Relaxed structures: Fm-3m ScS(100) on P63mc Ru7B3(10-10)

8 cells of ScS(100) on 3 of Ru7B3(10-10), with [011] along [1-210]; the film is strained by +1.3% and −4.2% in the plane and +0.6% along its normal. The learned potential PET-MAD placed the film on the substrate, for up to three pairs of terminations. DFT then relaxed up to 6 Å on each side of the interface, with the rest of the substrate held and the rest of the film rigid, and the same atoms of each slab alone.

The interface (36 B, 84 Ru, 40 S and 40 Sc atoms), relaxed in r2SCAN+rVV10:
200
Lattice="0 7.4536 0 -14.0986 0 0 0 0 38.4" pbc="T T F"
Ru -12.176 3.712 6.696
Ru -7.477 3.712 6.696
Ru -2.777 3.712 6.696
Ru -9.762 3.729 7.42
Ru -5.063 3.729 7.42
Ru -0.363 3.729 7.42
Ru -11.016 1.491 7.829
Ru -6.316 1.491 7.829
Ru -1.617 1.491 7.829
B -13.085 2.025 7.835
B -8.386 2.025 7.835
B -3.686 2.025 7.835
B -13.085 5.42 7.834
B -8.385 5.42 7.834
B -3.686 5.42 7.834
Ru -11.022 5.961 7.827
Ru -6.323 5.961 7.827
Ru -1.623 5.961 7.827
Ru -13.267 7.453 8.517
Ru -8.567 7.453 8.517
Ru -3.867 7.453 8.517
Ru -11.769 3.727 9.156
Ru -7.069 3.727 9.156
Ru -2.37 3.727 9.156
B -10.575 7.449 9.274
B -5.876 7.449 9.274
B -1.176 7.449 9.274
Ru -9.398 2.327 9.761
Ru -4.699 2.327 9.761
Ru 0.001 2.327 9.761
Ru -9.398 5.122 9.76
Ru -4.699 5.122 9.76
Ru 0.001 5.122 9.76
Ru -11.77 1.396 10.376
Ru -7.07 1.396 10.376
Ru -2.371 1.396 10.376
Ru -11.772 6.054 10.379
Ru -7.073 6.054 10.379
Ru -2.373 6.054 10.379
B -12.898 3.728 10.91
B -8.198 3.728 10.91
B -3.499 3.728 10.91
Ru -14.07 0 11.114
Ru -9.37 0 11.114
Ru -4.671 0 11.114
Ru -10.876 3.726 11.742
Ru -6.177 3.726 11.742
Ru -1.477 3.726 11.742
B -10.504 1.607 12.073
B -5.805 1.607 12.073
B -1.105 1.607 12.073
B -10.504 5.847 12.073
B -5.805 5.847 12.073
B -1.105 5.847 12.073
Ru -13.269 2.366 12.511
Ru -8.569 2.366 12.511
Ru -3.87 2.366 12.511
Ru -13.269 5.087 12.511
Ru -8.569 5.087 12.511
Ru -3.87 5.087 12.511
Ru -11.744 0 12.741
Ru -7.044 0 12.741
Ru -2.345 0 12.741
Ru -9.38 0 13.849
Ru -4.716 0 13.841
Ru -0.002 0 13.83
Ru -10.879 2.381 14.062
Ru -1.573 2.353 14.066
Ru -10.88 5.073 14.061
Ru -1.574 5.1 14.065
Ru -6.185 2.336 14.151
Ru -6.185 5.117 14.15
B -12.823 1.608 14.48
B -12.823 5.846 14.48
B -8.143 1.596 14.559
B -3.563 1.63 14.582
B -3.563 5.824 14.583
B -8.143 5.858 14.559
Ru -13.289 3.727 14.762
Ru -8.498 3.727 14.845
Ru -3.933 3.727 14.897
Ru -11.756 0 15.383
Ru -2.409 0 15.406
Ru -7.062 0.001 15.545
B -1.065 3.727 15.711
B -10.404 3.728 15.785
B -5.839 3.727 15.908
Ru -0.037 1.436 16.157
Ru -9.407 1.458 16.247
Ru -9.407 5.997 16.247
Ru -0.037 6.019 16.157
Ru -4.742 1.393 16.414
Ru -4.741 6.062 16.415
Ru -11.82 2.322 16.643
Ru -11.82 5.132 16.643
Ru -2.366 2.36 16.693
Ru -2.366 5.095 16.693
Ru -7.106 2.359 17.011
Ru -7.106 5.097 17.011
B -13.044 0.001 17.32
B -8.32 0 17.423
B -3.398 0.001 17.389
Ru -0.087 3.728 17.597
Ru -9.735 3.727 17.764
Ru -11.006 0.001 17.905
Ru -1.319 0.001 17.941
Ru -4.719 3.728 17.86
Ru -6.444 0.001 18.303
B -1.205 2.077 18.424
B -1.205 5.379 18.424
B -5.499 1.877 18.5
B -10.981 2.087 18.497
B -10.98 5.368 18.497
B -5.499 5.579 18.501
Ru -13.193 1.527 18.819
Ru -13.193 5.929 18.818
Ru -8.945 1.424 18.883
Ru -3.428 1.477 18.928
Ru -8.944 6.031 18.883
Ru -3.428 5.978 18.928
Sc -7.424 3.727 19.502
Sc -11.356 3.728 20.238
Sc -0.836 3.728 20.271
Sc -0.939 0.002 20.545
Sc -4.375 3.729 20.548
Sc -11.277 0.002 20.568
Sc -7.78 0.002 20.944
Sc -4.552 0.002 20.945
S -13.17 1.924 21.211
S -9.604 1.906 21.233
S -2.62 1.916 21.231
S -13.17 5.534 21.211
S -2.62 5.542 21.231
S -9.605 5.552 21.233
S -6.181 2.011 21.39
S -6.181 5.446 21.39
S -11.417 0.003 23.791
S -7.892 0.003 23.781
S -4.388 0.003 23.758
S -0.852 0.003 23.771
Sc -13.185 1.861 23.795
Sc -9.652 1.875 23.777
Sc -2.611 1.861 23.834
S -11.424 3.73 23.806
S -4.355 3.73 23.834
S -0.85 3.73 23.807
Sc -13.185 5.598 23.794
Sc -9.652 5.585 23.777
Sc -2.611 5.598 23.834
Sc -6.144 1.9 23.863
S -7.915 3.73 23.878
Sc -6.144 5.559 23.863
Sc -11.423 0.003 26.432
Sc -7.899 0.003 26.432
Sc -4.374 0.003 26.432
Sc -0.849 0.003 26.432
S -13.186 1.867 26.432
S -9.661 1.867 26.432
S -6.136 1.867 26.432
S -2.612 1.867 26.432
Sc -11.423 3.73 26.432
Sc -7.899 3.73 26.432
Sc -4.374 3.73 26.432
Sc -0.849 3.73 26.432
S -13.186 5.593 26.432
S -9.661 5.593 26.432
S -6.136 5.593 26.432
S -2.612 5.593 26.432
S -11.424 3.724 28.98
S -7.899 3.724 28.98
S -4.375 3.724 28.98
S -0.85 3.724 28.98
S -11.424 7.451 28.98
S -7.899 7.451 28.98
S -4.375 7.451 28.98
S -0.85 7.451 28.98
Sc -13.184 1.862 29.072
Sc -9.66 1.862 29.072
Sc -6.135 1.862 29.072
Sc -2.61 1.862 29.072
Sc -13.184 5.589 29.072
Sc -9.66 5.589 29.072
Sc -6.135 5.589 29.072
Sc -2.61 5.589 29.072
Sc -11.424 3.724 31.447
Sc -7.899 3.724 31.447
Sc -4.374 3.724 31.447
Sc -0.85 3.724 31.447
Sc -11.424 7.451 31.447
Sc -7.899 7.451 31.447
Sc -4.374 7.451 31.447
Sc -0.85 7.451 31.447
S -13.186 1.861 31.775
S -9.661 1.861 31.775
S -6.137 1.861 31.775
S -2.612 1.861 31.775
S -13.186 5.587 31.775
S -9.661 5.587 31.775
S -6.137 5.587 31.775
S -2.612 5.587 31.775

The strained slab of Fm-3m ScS(100) alone (40 S and 40 Sc atoms), relaxed in r2SCAN+rVV10:
80
Lattice="0 7.4536 0 -14.0986 0 0 0 0 24" pbc="T T F"
S -13.19 1.867 6.64
S -9.665 1.867 6.64
S -6.14 1.867 6.64
S -2.616 1.867 6.64
S -13.19 5.594 6.639
S -9.665 5.594 6.64
S -6.141 5.594 6.64
S -2.616 5.594 6.639
Sc -11.427 0.004 6.991
Sc -7.903 0.005 6.992
Sc -4.378 0.004 6.992
Sc -0.854 0.004 6.992
Sc -11.428 3.731 6.992
Sc -7.903 3.731 6.992
Sc -4.378 3.731 6.992
Sc -0.853 3.731 6.992
Sc -13.19 1.87 9.345
Sc -9.664 1.869 9.345
Sc -6.141 1.869 9.345
Sc -2.614 1.869 9.345
Sc -13.189 5.595 9.345
Sc -9.664 5.596 9.345
Sc -6.14 5.596 9.347
Sc -2.615 5.596 9.345
S -11.427 0.006 9.452
S -7.903 0.006 9.453
S -4.378 0.006 9.453
S -0.853 0.006 9.453
S -11.427 3.732 9.453
S -7.902 3.733 9.453
S -4.378 3.732 9.453
S -0.853 3.733 9.453
Sc -11.427 0.009 12.006
Sc -7.902 0.009 12.006
Sc -4.377 0.009 12.006
Sc -0.853 0.009 12.006
S -13.189 1.872 12.006
S -9.664 1.872 12.006
S -6.14 1.872 12.006
S -2.615 1.872 12.006
Sc -11.427 3.736 12.006
Sc -7.902 3.736 12.006
Sc -4.377 3.736 12.006
Sc -0.853 3.736 12.006
S -13.189 5.599 12.006
S -9.664 5.599 12.006
S -6.14 5.599 12.006
S -2.615 5.599 12.006
S -11.427 0.003 14.554
S -7.902 0.003 14.554
S -4.378 0.003 14.554
S -0.853 0.003 14.554
Sc -13.188 1.867 14.646
Sc -9.663 1.867 14.646
Sc -6.138 1.867 14.646
Sc -2.614 1.867 14.646
S -11.427 3.73 14.554
S -7.902 3.73 14.554
S -4.378 3.73 14.554
S -0.853 3.73 14.554
Sc -13.188 5.594 14.646
Sc -9.663 5.594 14.646
Sc -6.138 5.594 14.646
Sc -2.614 5.594 14.646
Sc -11.427 0.003 17.021
Sc -7.902 0.003 17.021
Sc -4.378 0.003 17.021
Sc -0.853 0.003 17.021
Sc -11.427 3.73 17.021
Sc -7.902 3.73 17.021
Sc -4.378 3.73 17.021
Sc -0.853 3.73 17.021
S -13.189 1.866 17.349
S -9.665 1.866 17.349
S -6.14 1.866 17.349
S -2.615 1.866 17.349
S -13.189 5.593 17.349
S -9.665 5.593 17.349
S -6.14 5.593 17.349
S -2.615 5.593 17.349

The interface (36 B, 84 Ru, 40 S and 40 Sc atoms), relaxed in r2SCAN+rVV10:
200
Lattice="0 7.4536 0 -14.0986 0 0 0 0 38.4" pbc="T T F"
Ru -9.605 3.723 7.094
Ru -4.905 3.723 7.094
Ru -0.206 3.723 7.094
Ru -10.959 1.412 7.323
Ru -6.26 1.412 7.323
Ru -1.56 1.412 7.323
B -13.056 5.44 7.348
B -8.356 5.44 7.348
B -3.657 5.44 7.348
Ru -10.963 6.035 7.32
Ru -6.264 6.035 7.32
Ru -1.564 6.035 7.32
B -13.048 2.009 7.353
B -8.348 2.009 7.353
B -3.649 2.009 7.353
Ru -13.222 7.452 7.965
Ru -8.523 7.452 7.965
Ru -3.823 7.452 7.965
Ru -11.904 3.724 8.241
Ru -7.205 3.724 8.241
Ru -2.505 3.724 8.241
B -10.552 7.448 8.745
B -5.853 7.448 8.745
B -1.153 7.448 8.745
Ru -9.442 2.343 9.26
Ru -4.742 2.343 9.26
Ru -0.043 2.343 9.26
Ru -9.442 5.108 9.258
Ru -4.743 5.108 9.258
Ru -0.043 5.108 9.258
Ru -11.804 1.428 9.814
Ru -7.104 1.428 9.814
Ru -2.405 1.428 9.814
Ru -11.806 6.022 9.816
Ru -7.106 6.022 9.816
Ru -2.407 6.022 9.816
B -12.779 3.728 10.217
B -8.079 3.728 10.217
B -3.38 3.728 10.217
Ru -14.094 0 10.563
Ru -9.395 0 10.563
Ru -4.695 0 10.563
Ru -10.934 3.726 11.203
Ru -6.234 3.726 11.203
Ru -1.535 3.726 11.203
B -10.505 1.61 11.491
B -5.805 1.61 11.491
B -1.106 1.61 11.491
B -10.505 5.843 11.49
B -5.805 5.843 11.49
B -1.105 5.843 11.49
Ru -13.269 2.366 11.925
Ru -8.569 2.366 11.925
Ru -3.87 2.366 11.925
Ru -13.269 5.087 11.925
Ru -8.569 5.087 11.925
Ru -3.87 5.087 11.925
Ru -11.744 0 12.155
Ru -7.044 0 12.155
Ru -2.345 0 12.155
Ru -14.093 0 13.266
Ru -9.394 0 13.266
Ru -4.694 0 13.266
Ru -10.908 2.375 13.493
Ru -6.173 2.381 13.509
Ru -1.517 2.384 13.512
Ru -10.929 5.093 13.516
Ru -6.215 5.09 13.527
Ru -1.544 5.102 13.529
B -12.85 1.617 13.929
B -8.103 1.591 13.913
B -3.419 1.592 13.942
B -8.184 5.82 13.94
B -12.893 5.824 13.965
B -3.502 5.832 13.966
Ru -13.305 3.732 14.238
Ru -8.55 3.713 14.21
Ru -3.857 3.727 14.275
Ru -11.756 7.439 14.795
Ru -7.09 7.407 14.858
Ru -2.37 7.416 14.915
B -10.386 3.745 15.208
B -5.719 3.77 15.253
B -1.073 3.778 15.265
Ru -4.744 1.347 15.577
Ru -9.436 1.43 15.565
Ru -0.074 1.424 15.595
Ru -9.46 6.007 15.648
Ru -0.089 6.015 15.685
Ru -4.761 6.053 15.701
Ru -7.06 2.338 16.093
Ru -11.793 2.366 16.081
Ru -2.397 2.332 16.179
Ru -11.809 5.095 16.199
Ru -7.123 5.09 16.263
Ru -2.429 5.1 16.402
B -12.913 7.451 16.632
B -8.31 7.403 16.747
B -3.493 7.278 16.866
Ru -9.578 3.733 17.17
Ru -4.854 3.72 17.204
Ru -0.14 3.687 17.239
Ru -6.294 0.029 17.429
Ru -10.901 7.442 17.396
Ru -1.449 0.019 17.52
B -10.761 2.06 17.9
B -5.97 2.084 17.94
B -1.285 2.031 18.048
B -10.711 5.385 18.047
Ru -13.213 1.387 18.12
Ru -8.706 1.406 18.149
Ru -3.956 1.376 18.137
B -6.147 5.338 18.13
B -1.2 5.356 18.152
Ru -13.26 6.093 18.216
Ru -8.679 6.053 18.392
Ru -7.349 3.594 18.503
Ru -4.247 6.042 18.512
Ru -11.915 3.69 18.55
Ru -2.455 3.698 18.636
Sc -6.652 0.974 20.003
Sc -10.498 0.86 20.052
Sc -14.014 4.597 20.239
Sc -13.926 0.803 20.426
Sc -3.256 0.948 20.449
Sc -10.265 4.666 20.387
S -8.533 2.732 20.663
Sc -6.74 4.726 20.678
S -12.156 2.781 20.818
Sc -3.303 4.675 20.844
S -8.541 6.608 20.806
S -4.999 6.57 20.849
S -1.545 2.784 20.908
S -12.142 6.448 20.93
S -5.052 2.781 21.083
S -1.545 6.511 21.092
S -13.847 0.948 23.435
S -10.337 0.937 23.431
Sc -12.083 2.812 23.444
Sc -8.559 2.773 23.419
S -10.316 4.653 23.377
S -6.817 4.663 23.439
Sc -8.577 6.529 23.443
S -6.811 0.917 23.462
S -3.279 0.934 23.47
Sc -1.524 2.806 23.525
S -13.856 4.654 23.458
S -3.289 4.661 23.5
Sc -12.093 6.524 23.503
Sc -5.044 6.528 23.512
Sc -5.065 2.782 23.554
Sc -1.506 6.535 23.572
Sc -13.856 0.931 26.09
Sc -10.332 0.931 26.09
Sc -6.807 0.931 26.09
Sc -3.283 0.931 26.09
S -12.094 2.794 26.09
S -8.569 2.794 26.09
S -5.045 2.794 26.09
S -1.52 2.794 26.09
Sc -13.856 4.657 26.09
Sc -10.332 4.657 26.09
Sc -6.807 4.657 26.09
Sc -3.283 4.657 26.09
S -12.094 6.521 26.09
S -8.569 6.521 26.09
S -5.045 6.521 26.09
S -1.52 6.521 26.09
S -13.857 0.925 28.638
S -10.332 0.925 28.638
S -6.808 0.925 28.638
S -3.283 0.925 28.638
S -13.857 4.652 28.638
S -10.332 4.652 28.638
S -6.808 4.652 28.638
S -3.283 4.652 28.638
Sc -12.093 2.789 28.73
Sc -8.568 2.789 28.73
Sc -5.044 2.789 28.73
Sc -1.519 2.789 28.73
Sc -12.093 6.516 28.73
Sc -8.568 6.516 28.73
Sc -5.044 6.516 28.73
Sc -1.519 6.516 28.73
Sc -13.857 0.924 31.105
Sc -10.332 0.924 31.105
Sc -6.807 0.924 31.105
Sc -3.283 0.924 31.105
Sc -13.857 4.651 31.105
Sc -10.332 4.651 31.105
Sc -6.807 4.651 31.105
Sc -3.283 4.651 31.105
S -12.095 2.788 31.433
S -8.57 2.788 31.433
S -5.045 2.788 31.433
S -1.521 2.788 31.433
S -12.095 6.515 31.433
S -8.57 6.515 31.433
S -5.045 6.515 31.433
S -1.521 6.515 31.433

The interface (36 B, 84 Ru, 40 S and 40 Sc atoms), relaxed in r2SCAN+rVV10:
200
Lattice="0 7.4536 0 -14.0986 0 0 0 0 38.4" pbc="T T F"
Ru -10.918 1.348 6.894
Ru -6.218 1.348 6.894
Ru -1.518 1.348 6.894
Ru -10.92 6.097 6.894
Ru -6.221 6.097 6.894
Ru -1.521 6.097 6.894
B -12.86 2.057 7.188
B -8.161 2.057 7.188
B -3.461 2.057 7.188
B -12.863 5.39 7.181
B -8.163 5.39 7.181
B -3.464 5.39 7.181
Ru -13.184 7.45 7.489
Ru -8.485 7.45 7.489
Ru -3.785 7.45 7.489
Ru -11.814 3.725 8.002
Ru -7.115 3.725 8.002
Ru -2.415 3.725 8.002
B -10.492 7.449 8.345
B -5.793 7.449 8.345
B -1.093 7.449 8.345
Ru -9.451 2.34 8.812
Ru -4.751 2.34 8.812
Ru -0.052 2.34 8.812
Ru -9.451 5.108 8.811
Ru -4.752 5.108 8.811
Ru -0.052 5.108 8.811
Ru -11.781 1.415 9.373
Ru -7.082 1.415 9.373
Ru -2.382 1.415 9.373
Ru -11.783 6.034 9.374
Ru -7.084 6.034 9.374
Ru -2.384 6.034 9.374
B -12.853 3.726 9.836
B -8.153 3.726 9.836
B -3.454 3.726 9.836
Ru -14.079 0 10.169
Ru -9.379 0 10.169
Ru -4.679 0 10.169
Ru -10.912 3.725 10.729
Ru -6.212 3.725 10.729
Ru -1.513 3.725 10.729
B -10.499 1.609 11.079
B -5.8 1.609 11.079
B -1.1 1.609 11.079
B -10.5 5.843 11.078
B -5.8 5.843 11.078
B -1.101 5.843 11.078
Ru -13.259 2.356 11.499
Ru -8.56 2.356 11.499
Ru -3.86 2.356 11.499
Ru -13.258 5.098 11.498
Ru -8.559 5.098 11.498
Ru -3.859 5.098 11.498
Ru -11.744 0 11.733
Ru -7.044 0 11.733
Ru -2.345 0 11.733
Ru -14.093 0 12.844
Ru -9.394 0 12.844
Ru -4.694 0 12.844
Ru -10.919 2.366 13.074
Ru -6.219 2.366 13.074
Ru -1.52 2.366 13.074
Ru -10.919 5.087 13.074
Ru -6.219 5.087 13.074
Ru -1.52 5.087 13.074
B -12.846 1.605 13.512
B -8.161 1.605 13.533
B -3.44 1.605 13.506
B -12.831 5.867 13.511
B -8.148 5.855 13.513
B -3.426 5.867 13.497
Ru -13.221 3.733 13.837
Ru -8.554 3.723 13.838
Ru -3.836 3.735 13.819
Ru -11.741 0.02 14.482
Ru -7.037 -0.001 14.461
Ru -2.319 0.014 14.46
B -10.497 3.734 14.735
B -5.822 3.689 14.675
B -1.1 3.719 14.696
Ru -4.742 1.404 15.18
Ru -0.018 1.429 15.22
Ru -9.415 6.055 15.207
Ru -4.732 6.082 15.154
Ru -0.01 6.085 15.202
Ru -9.443 1.428 15.26
Ru -7.043 5.083 15.702
Ru -2.359 5.136 15.705
Ru -7.069 2.328 15.805
Ru -2.384 2.332 15.776
Ru -11.766 5.122 15.829
Ru -11.789 2.364 15.861
B -3.516 0.059 16.322
B -12.932 0.048 16.387
B -8.195 0.09 16.356
Ru -4.767 3.721 16.499
Ru -0.021 3.761 16.528
Ru -9.479 3.749 16.632
Ru -10.877 0.009 17.076
Ru -6.142 0.035 17.111
Ru -1.492 0.045 17.088
B -5.923 5.35 17.561
B -10.549 5.408 17.652
B -1.225 5.454 17.663
Ru -3.877 6.008 17.745
B -1.244 2.05 17.823
B -5.895 2.051 17.828
Ru -8.416 5.997 17.77
Ru -13.284 1.549 17.888
Ru -8.633 1.469 17.919
Ru -3.84 1.5 17.866
B -10.638 2.052 17.856
Ru -2.565 3.769 17.922
Ru -13.307 6.012 17.882
Ru -7.262 3.677 18.029
Ru -11.918 3.725 18.136
Ru -4.863 3.821 19.009
Ru -0.291 3.792 19.034
Ru -9.545 4.003 19.216
Sc -9.764 6.769 19.733
Sc -6.175 6.219 19.85
Sc -2.543 6.186 19.946
Sc -2.618 2.481 20.392
Sc -13.167 6.125 20.473
Sc -6.12 2.404 20.704
Sc -13.149 2.466 20.848
S -11.252 4.345 21.045
S -7.837 0.457 21.116
S -4.324 0.481 21.068
S -0.854 0.528 21.116
S -7.896 4.302 21.076
S -11.437 0.567 21.172
Sc -9.572 2.322 21.203
S -4.296 4.402 21.205
S -0.883 4.385 21.23
Sc -4.305 0.526 23.648
S -13.11 2.414 23.646
S -6.069 2.401 23.631
Sc -7.844 4.284 23.635
Sc -11.345 0.541 23.744
Sc -7.832 0.521 23.718
Sc -0.778 0.533 23.684
S -9.579 2.404 23.738
S -2.544 2.403 23.686
Sc -11.32 4.279 23.659
Sc -4.314 4.28 23.687
Sc -0.766 4.284 23.734
S -13.104 6.139 23.677
S -9.589 6.14 23.724
S -6.066 6.135 23.731
S -2.541 6.137 23.738
S -11.351 0.547 26.317
S -7.827 0.547 26.317
S -4.302 0.547 26.317
S -0.777 0.547 26.317
Sc -13.114 2.411 26.317
Sc -9.589 2.411 26.317
Sc -6.064 2.411 26.317
Sc -2.54 2.411 26.317
S -11.351 4.274 26.317
S -7.827 4.274 26.317
S -4.302 4.274 26.317
S -0.777 4.274 26.317
Sc -13.114 6.138 26.317
Sc -9.589 6.138 26.317
Sc -6.064 6.138 26.317
Sc -2.54 6.138 26.317
S -13.114 2.405 28.865
S -9.589 2.405 28.865
S -6.065 2.405 28.865
S -2.54 2.405 28.865
S -13.114 6.132 28.865
S -9.589 6.132 28.865
S -6.065 6.132 28.865
S -2.54 6.132 28.865
Sc -11.35 0.542 28.957
Sc -7.825 0.542 28.957
Sc -4.301 0.542 28.957
Sc -0.776 0.542 28.957
Sc -11.35 4.269 28.957
Sc -7.825 4.269 28.957
Sc -4.301 4.269 28.957
Sc -0.776 4.269 28.957
Sc -13.114 2.405 31.332
Sc -9.589 2.405 31.332
Sc -6.065 2.405 31.332
Sc -2.54 2.405 31.332
Sc -13.114 6.132 31.332
Sc -9.589 6.132 31.332
Sc -6.065 6.132 31.332
Sc -2.54 6.132 31.332
S -11.352 0.541 31.659
S -7.827 0.541 31.659
S -4.302 0.541 31.659
S -0.778 0.541 31.659
S -11.352 4.268 31.659
S -7.827 4.268 31.659
S -4.302 4.268 31.659
S -0.778 4.268 31.659
